Relaxed structures from a DFT study of Al on Ga's site at the perfect basal screw dislocation in GaN (P63mc)

They can include metastable forms and reference structures, such as a clean host or a free molecule. Learned potentials proposed many of the starting structures, and made any amorphous part.

The host alone in the perfect supercell (288 Ga and 288 N atoms), relaxed in r2SCAN:
576
Lattice="16.5425 -15.5511 0 16.5425 15.5511 0 0 0 12.7345" pbc="T T T"
N 18.381 -13.602 0
Ga 14.704 -12.964 0
N 14.704 -11.011 0
N 20.219 -11.011 0
Ga 12.866 -10.372 0
Ga 18.381 -10.372 0
N 12.866 -8.419 0
N 18.381 -8.419 0
N 23.895 -8.419 0
Ga 9.19 -7.78 0
Ga 14.704 -7.78 0
Ga 20.219 -7.78 0
N 9.19 -5.827 0
N 14.704 -5.827 0
N 20.219 -5.827 0
N 25.733 -5.827 0
Ga 7.352 -5.188 0
Ga 12.866 -5.188 0
Ga 18.381 -5.188 0
Ga 23.895 -5.188 0
N 7.352 -3.235 0
N 12.866 -3.235 0
N 18.381 -3.235 0
N 23.895 -3.235 0
N 29.409 -3.235 0
Ga 3.676 -2.597 0
Ga 9.19 -2.597 0
Ga 14.704 -2.597 0
Ga 20.219 -2.597 0
Ga 25.733 -2.597 0
N 3.676 -0.643 0
N 9.19 -0.643 0
N 14.704 -0.643 0
N 20.219 -0.643 0
N 25.733 -0.643 0
N 31.247 -0.643 0
Ga 1.838 -0.005 0
Ga 7.352 -0.005 0
Ga 12.866 -0.005 0
Ga 18.381 -0.005 0
Ga 23.895 -0.005 0
Ga 29.409 -0.005 0
N 7.352 1.949 0
N 12.866 1.949 0
N 18.381 1.949 0
N 23.895 1.949 0
N 29.409 1.949 0
Ga 3.676 2.587 0
Ga 9.19 2.587 0
Ga 14.704 2.587 0
Ga 20.219 2.587 0
Ga 25.733 2.587 0
N 9.19 4.54 0
N 14.704 4.54 0
N 20.219 4.54 0
N 25.733 4.54 0
Ga 7.352 5.179 0
Ga 12.866 5.179 0
Ga 18.381 5.179 0
Ga 23.895 5.179 0
N 12.866 7.132 0
N 18.381 7.132 0
N 23.895 7.132 0
Ga 9.19 7.771 0
Ga 14.704 7.771 0
Ga 20.219 7.771 0
N 14.704 9.724 0
N 20.219 9.724 0
Ga 12.866 10.363 0
Ga 18.381 10.363 0
N 18.381 12.316 0
Ga 14.704 12.954 0
N 15.624 -13.602 1.592
Ga 17.462 -12.964 1.592
N 11.947 -11.011 1.592
N 17.462 -11.011 1.592
Ga 15.623 -10.372 1.592
Ga 21.138 -10.372 1.592
N 10.109 -8.419 1.592
N 15.623 -8.419 1.592
N 21.138 -8.419 1.592
Ga 11.947 -7.78 1.592
Ga 17.462 -7.78 1.592
Ga 22.976 -7.78 1.592
N 6.433 -5.827 1.592
N 11.947 -5.827 1.592
N 17.462 -5.827 1.592
N 22.976 -5.827 1.592
Ga 10.109 -5.188 1.592
Ga 15.623 -5.188 1.592
Ga 21.138 -5.188 1.592
Ga 26.652 -5.188 1.592
N 4.595 -3.235 1.592
N 10.109 -3.235 1.592
N 15.623 -3.235 1.592
N 21.138 -3.235 1.592
N 26.652 -3.235 1.592
Ga 6.433 -2.597 1.592
Ga 11.947 -2.597 1.592
Ga 17.462 -2.597 1.592
Ga 22.976 -2.597 1.592
Ga 28.49 -2.597 1.592
N 0.919 -0.643 1.592
N 6.433 -0.643 1.592
N 11.947 -0.643 1.592
N 17.462 -0.643 1.592
N 22.976 -0.643 1.592
N 28.49 -0.643 1.592
Ga 4.595 -0.005 1.592
Ga 10.109 -0.005 1.592
Ga 15.623 -0.005 1.592
Ga 21.138 -0.005 1.592
Ga 26.652 -0.005 1.592
Ga 32.166 -0.005 1.592
N 4.595 1.949 1.592
N 10.109 1.949 1.592
N 15.623 1.949 1.592
N 21.138 1.949 1.592
N 26.652 1.949 1.592
Ga 6.433 2.587 1.592
Ga 11.947 2.587 1.592
Ga 17.462 2.587 1.592
Ga 22.976 2.587 1.592
Ga 28.49 2.587 1.592
N 6.433 4.54 1.592
N 11.947 4.54 1.592
N 17.462 4.54 1.592
N 22.976 4.54 1.592
Ga 10.109 5.179 1.592
Ga 15.623 5.179 1.592
Ga 21.138 5.179 1.592
Ga 26.652 5.179 1.592
N 10.109 7.132 1.592
N 15.623 7.132 1.592
N 21.138 7.132 1.592
Ga 11.947 7.771 1.592
Ga 17.462 7.771 1.592
Ga 22.976 7.771 1.592
N 11.947 9.724 1.592
N 17.462 9.724 1.592
Ga 15.623 10.363 1.592
Ga 21.138 10.363 1.592
N 15.623 12.316 1.592
Ga 17.462 12.954 1.592
N 18.381 -13.602 3.184
Ga 14.704 -12.964 3.184
N 14.704 -11.011 3.184
N 20.219 -11.011 3.184
Ga 12.866 -10.372 3.184
Ga 18.381 -10.372 3.184
N 12.866 -8.419 3.184
N 18.381 -8.419 3.184
N 23.895 -8.419 3.184
Ga 9.19 -7.78 3.184
Ga 14.704 -7.78 3.184
Ga 20.219 -7.78 3.184
N 9.19 -5.827 3.184
N 14.704 -5.827 3.184
N 20.219 -5.827 3.184
N 25.733 -5.827 3.184
Ga 7.352 -5.188 3.184
Ga 12.866 -5.188 3.184
Ga 18.381 -5.188 3.184
Ga 23.895 -5.188 3.184
N 7.352 -3.235 3.184
N 12.866 -3.235 3.184
N 18.381 -3.235 3.184
N 23.895 -3.235 3.184
N 29.409 -3.235 3.184
Ga 3.676 -2.597 3.184
Ga 9.19 -2.597 3.184
Ga 14.704 -2.597 3.184
Ga 20.219 -2.597 3.184
Ga 25.733 -2.597 3.184
N 3.676 -0.643 3.184
N 9.19 -0.643 3.184
N 14.704 -0.643 3.184
N 20.219 -0.643 3.184
N 25.733 -0.643 3.184
N 31.247 -0.643 3.184
Ga 1.838 -0.005 3.184
Ga 7.352 -0.005 3.184
Ga 12.866 -0.005 3.184
Ga 18.381 -0.005 3.184
Ga 23.895 -0.005 3.184
Ga 29.409 -0.005 3.184
N 7.352 1.949 3.184
N 12.866 1.949 3.184
N 18.381 1.949 3.184
N 23.895 1.949 3.184
N 29.409 1.949 3.184
Ga 3.676 2.587 3.184
Ga 9.19 2.587 3.184
Ga 14.704 2.587 3.184
Ga 20.219 2.587 3.184
Ga 25.733 2.587 3.184
N 9.19 4.54 3.184
N 14.704 4.54 3.184
N 20.219 4.54 3.184
N 25.733 4.54 3.184
Ga 7.352 5.179 3.184
Ga 12.866 5.179 3.184
Ga 18.381 5.179 3.184
Ga 23.895 5.179 3.184
N 12.866 7.132 3.184
N 18.381 7.132 3.184
N 23.895 7.132 3.184
Ga 9.19 7.771 3.184
Ga 14.704 7.771 3.184
Ga 20.219 7.771 3.184
N 14.704 9.724 3.184
N 20.219 9.724 3.184
Ga 12.866 10.363 3.184
Ga 18.381 10.363 3.184
N 18.381 12.316 3.184
Ga 14.704 12.954 3.184
N 15.624 -13.602 4.775
Ga 17.462 -12.964 4.775
N 11.947 -11.011 4.775
N 17.462 -11.011 4.775
Ga 15.623 -10.372 4.775
Ga 21.138 -10.372 4.775
N 10.109 -8.419 4.775
N 15.623 -8.419 4.775
N 21.138 -8.419 4.775
Ga 11.947 -7.78 4.775
Ga 17.462 -7.78 4.775
Ga 22.976 -7.78 4.775
N 6.433 -5.827 4.775
N 11.947 -5.827 4.775
N 17.462 -5.827 4.775
N 22.976 -5.827 4.775
Ga 10.109 -5.188 4.775
Ga 15.623 -5.188 4.775
Ga 21.138 -5.188 4.775
Ga 26.652 -5.188 4.775
N 4.595 -3.235 4.775
N 10.109 -3.235 4.775
N 15.623 -3.235 4.775
N 21.138 -3.235 4.775
N 26.652 -3.235 4.775
Ga 6.433 -2.597 4.775
Ga 11.947 -2.597 4.775
Ga 17.462 -2.597 4.775
Ga 22.976 -2.597 4.775
Ga 28.49 -2.597 4.775
N 0.919 -0.643 4.775
N 6.433 -0.643 4.775
N 11.947 -0.643 4.775
N 17.462 -0.643 4.775
N 22.976 -0.643 4.775
N 28.49 -0.643 4.775
Ga 4.595 -0.005 4.775
Ga 10.109 -0.005 4.775
Ga 15.623 -0.005 4.775
Ga 21.138 -0.005 4.775
Ga 26.652 -0.005 4.775
Ga 32.166 -0.005 4.775
N 4.595 1.949 4.775
N 10.109 1.949 4.775
N 15.623 1.949 4.775
N 21.138 1.949 4.775
N 26.652 1.949 4.775
Ga 6.433 2.587 4.775
Ga 11.947 2.587 4.775
Ga 17.462 2.587 4.775
Ga 22.976 2.587 4.775
Ga 28.49 2.587 4.775
N 6.433 4.54 4.775
N 11.947 4.54 4.775
N 17.462 4.54 4.775
N 22.976 4.54 4.775
Ga 10.109 5.179 4.775
Ga 15.623 5.179 4.775
Ga 21.138 5.179 4.775
Ga 26.652 5.179 4.775
N 10.109 7.132 4.775
N 15.623 7.132 4.775
N 21.138 7.132 4.775
Ga 11.947 7.771 4.775
Ga 17.462 7.771 4.775
Ga 22.976 7.771 4.775
N 11.947 9.724 4.775
N 17.462 9.724 4.775
Ga 15.623 10.363 4.775
Ga 21.138 10.363 4.775
N 15.623 12.316 4.775
Ga 17.462 12.954 4.775
N 18.381 -13.602 6.367
Ga 14.704 -12.964 6.367
N 14.704 -11.011 6.367
N 20.219 -11.011 6.367
Ga 12.866 -10.372 6.367
Ga 18.381 -10.372 6.367
N 12.866 -8.419 6.367
N 18.381 -8.419 6.367
N 23.895 -8.419 6.367
Ga 9.19 -7.78 6.367
Ga 14.704 -7.78 6.367
Ga 20.219 -7.78 6.367
N 9.19 -5.827 6.367
N 14.704 -5.827 6.367
N 20.219 -5.827 6.367
N 25.733 -5.827 6.367
Ga 7.352 -5.188 6.367
Ga 12.866 -5.188 6.367
Ga 18.381 -5.188 6.367
Ga 23.895 -5.188 6.367
N 7.352 -3.235 6.367
N 12.866 -3.235 6.367
N 18.381 -3.235 6.367
N 23.895 -3.235 6.367
N 29.409 -3.235 6.367
Ga 3.676 -2.597 6.367
Ga 9.19 -2.597 6.367
Ga 14.704 -2.597 6.367
Ga 20.219 -2.597 6.367
Ga 25.733 -2.597 6.367
N 3.676 -0.643 6.367
N 9.19 -0.643 6.367
N 14.704 -0.643 6.367
N 20.219 -0.643 6.367
N 25.733 -0.643 6.367
N 31.247 -0.643 6.367
Ga 1.838 -0.005 6.367
Ga 7.352 -0.005 6.367
Ga 12.866 -0.005 6.367
Ga 18.381 -0.005 6.367
Ga 23.895 -0.005 6.367
Ga 29.409 -0.005 6.367
N 7.352 1.949 6.367
N 12.866 1.949 6.367
N 18.381 1.949 6.367
N 23.895 1.949 6.367
N 29.409 1.949 6.367
Ga 3.676 2.587 6.367
Ga 9.19 2.587 6.367
Ga 14.704 2.587 6.367
Ga 20.219 2.587 6.367
Ga 25.733 2.587 6.367
N 9.19 4.54 6.367
N 14.704 4.54 6.367
N 20.219 4.54 6.367
N 25.733 4.54 6.367
Ga 7.352 5.179 6.367
Ga 12.866 5.179 6.367
Ga 18.381 5.179 6.367
Ga 23.895 5.179 6.367
N 12.866 7.132 6.367
N 18.381 7.132 6.367
N 23.895 7.132 6.367
Ga 9.19 7.771 6.367
Ga 14.704 7.771 6.367
Ga 20.219 7.771 6.367
N 14.704 9.724 6.367
N 20.219 9.724 6.367
Ga 12.866 10.363 6.367
Ga 18.381 10.363 6.367
N 18.381 12.316 6.367
Ga 14.704 12.954 6.367
N 15.624 -13.602 7.959
Ga 17.462 -12.964 7.959
N 11.947 -11.011 7.959
N 17.462 -11.011 7.959
Ga 15.623 -10.372 7.959
Ga 21.138 -10.372 7.959
N 10.109 -8.419 7.959
N 15.623 -8.419 7.959
N 21.138 -8.419 7.959
Ga 11.947 -7.78 7.959
Ga 17.462 -7.78 7.959
Ga 22.976 -7.78 7.959
N 6.433 -5.827 7.959
N 11.947 -5.827 7.959
N 17.462 -5.827 7.959
N 22.976 -5.827 7.959
Ga 10.109 -5.188 7.959
Ga 15.623 -5.188 7.959
Ga 21.138 -5.188 7.959
Ga 26.652 -5.188 7.959
N 4.595 -3.235 7.959
N 10.109 -3.235 7.959
N 15.623 -3.235 7.959
N 21.138 -3.235 7.959
N 26.652 -3.235 7.959
Ga 6.433 -2.597 7.959
Ga 11.947 -2.597 7.959
Ga 17.462 -2.597 7.959
Ga 22.976 -2.597 7.959
Ga 28.49 -2.597 7.959
N 0.919 -0.643 7.959
N 6.433 -0.643 7.959
N 11.947 -0.643 7.959
N 17.462 -0.643 7.959
N 22.976 -0.643 7.959
N 28.49 -0.643 7.959
Ga 4.595 -0.005 7.959
Ga 10.109 -0.005 7.959
Ga 15.623 -0.005 7.959
Ga 21.138 -0.005 7.959
Ga 26.652 -0.005 7.959
Ga 32.166 -0.005 7.959
N 4.595 1.949 7.959
N 10.109 1.949 7.959
N 15.623 1.949 7.959
N 21.138 1.949 7.959
N 26.652 1.949 7.959
Ga 6.433 2.587 7.959
Ga 11.947 2.587 7.959
Ga 17.462 2.587 7.959
Ga 22.976 2.587 7.959
Ga 28.49 2.587 7.959
N 6.433 4.54 7.959
N 11.947 4.54 7.959
N 17.462 4.54 7.959
N 22.976 4.54 7.959
Ga 10.109 5.179 7.959
Ga 15.623 5.179 7.959
Ga 21.138 5.179 7.959
Ga 26.652 5.179 7.959
N 10.109 7.132 7.959
N 15.623 7.132 7.959
N 21.138 7.132 7.959
Ga 11.947 7.771 7.959
Ga 17.462 7.771 7.959
Ga 22.976 7.771 7.959
N 11.947 9.724 7.959
N 17.462 9.724 7.959
Ga 15.623 10.363 7.959
Ga 21.138 10.363 7.959
N 15.623 12.316 7.959
Ga 17.462 12.954 7.959
N 18.381 -13.602 9.551
Ga 14.704 -12.964 9.551
N 14.704 -11.011 9.551
N 20.219 -11.011 9.551
Ga 12.866 -10.372 9.551
Ga 18.381 -10.372 9.551
N 12.866 -8.419 9.551
N 18.381 -8.419 9.551
N 23.895 -8.419 9.551
Ga 9.19 -7.78 9.551
Ga 14.704 -7.78 9.551
Ga 20.219 -7.78 9.551
N 9.19 -5.827 9.551
N 14.704 -5.827 9.551
N 20.219 -5.827 9.551
N 25.733 -5.827 9.551
Ga 7.352 -5.188 9.551
Ga 12.866 -5.188 9.551
Ga 18.381 -5.188 9.551
Ga 23.895 -5.188 9.551
N 7.352 -3.235 9.551
N 12.866 -3.235 9.551
N 18.381 -3.235 9.551
N 23.895 -3.235 9.551
N 29.409 -3.235 9.551
Ga 3.676 -2.597 9.551
Ga 9.19 -2.597 9.551
Ga 14.704 -2.597 9.551
Ga 20.219 -2.597 9.551
Ga 25.733 -2.597 9.551
N 3.676 -0.643 9.551
N 9.19 -0.643 9.551
N 14.704 -0.643 9.551
N 20.219 -0.643 9.551
N 25.733 -0.643 9.551
N 31.247 -0.643 9.551
Ga 1.838 -0.005 9.551
Ga 7.352 -0.005 9.551
Ga 12.866 -0.005 9.551
Ga 18.381 -0.005 9.551
Ga 23.895 -0.005 9.551
Ga 29.409 -0.005 9.551
N 7.352 1.949 9.551
N 12.866 1.949 9.551
N 18.381 1.949 9.551
N 23.895 1.949 9.551
N 29.409 1.949 9.551
Ga 3.676 2.587 9.551
Ga 9.19 2.587 9.551
Ga 14.704 2.587 9.551
Ga 20.219 2.587 9.551
Ga 25.733 2.587 9.551
N 9.19 4.54 9.551
N 14.704 4.54 9.551
N 20.219 4.54 9.551
N 25.733 4.54 9.551
Ga 7.352 5.179 9.551
Ga 12.866 5.179 9.551
Ga 18.381 5.179 9.551
Ga 23.895 5.179 9.551
N 12.866 7.132 9.551
N 18.381 7.132 9.551
N 23.895 7.132 9.551
Ga 9.19 7.771 9.551
Ga 14.704 7.771 9.551
Ga 20.219 7.771 9.551
N 14.704 9.724 9.551
N 20.219 9.724 9.551
Ga 12.866 10.363 9.551
Ga 18.381 10.363 9.551
N 18.381 12.316 9.551
Ga 14.704 12.954 9.551
N 15.624 -13.602 11.143
Ga 17.462 -12.964 11.143
N 11.947 -11.011 11.143
N 17.462 -11.011 11.143
Ga 15.623 -10.372 11.143
Ga 21.138 -10.372 11.143
N 10.109 -8.419 11.143
N 15.623 -8.419 11.143
N 21.138 -8.419 11.143
Ga 11.947 -7.78 11.143
Ga 17.462 -7.78 11.143
Ga 22.976 -7.78 11.143
N 6.433 -5.827 11.143
N 11.947 -5.827 11.143
N 17.462 -5.827 11.143
N 22.976 -5.827 11.143
Ga 10.109 -5.188 11.143
Ga 15.623 -5.188 11.143
Ga 21.138 -5.188 11.143
Ga 26.652 -5.188 11.143
N 4.595 -3.235 11.143
N 10.109 -3.235 11.143
N 15.623 -3.235 11.143
N 21.138 -3.235 11.143
N 26.652 -3.235 11.143
Ga 6.433 -2.597 11.143
Ga 11.947 -2.597 11.143
Ga 17.462 -2.597 11.143
Ga 22.976 -2.597 11.143
Ga 28.49 -2.597 11.143
N 0.919 -0.643 11.143
N 6.433 -0.643 11.143
N 11.947 -0.643 11.143
N 17.462 -0.643 11.143
N 22.976 -0.643 11.143
N 28.49 -0.643 11.143
Ga 4.595 -0.005 11.143
Ga 10.109 -0.005 11.143
Ga 15.623 -0.005 11.143
Ga 21.138 -0.005 11.143
Ga 26.652 -0.005 11.143
Ga 32.166 -0.005 11.143
N 4.595 1.949 11.143
N 10.109 1.949 11.143
N 15.623 1.949 11.143
N 21.138 1.949 11.143
N 26.652 1.949 11.143
Ga 6.433 2.587 11.143
Ga 11.947 2.587 11.143
Ga 17.462 2.587 11.143
Ga 22.976 2.587 11.143
Ga 28.49 2.587 11.143
N 6.433 4.54 11.143
N 11.947 4.54 11.143
N 17.462 4.54 11.143
N 22.976 4.54 11.143
Ga 10.109 5.179 11.143
Ga 15.623 5.179 11.143
Ga 21.138 5.179 11.143
Ga 26.652 5.179 11.143
N 10.109 7.132 11.143
N 15.623 7.132 11.143
N 21.138 7.132 11.143
Ga 11.947 7.771 11.143
Ga 17.462 7.771 11.143
Ga 22.976 7.771 11.143
N 11.947 9.724 11.143
N 17.462 9.724 11.143
Ga 15.623 10.363 11.143
Ga 21.138 10.363 11.143
N 15.623 12.316 11.143
Ga 17.462 12.954 11.143
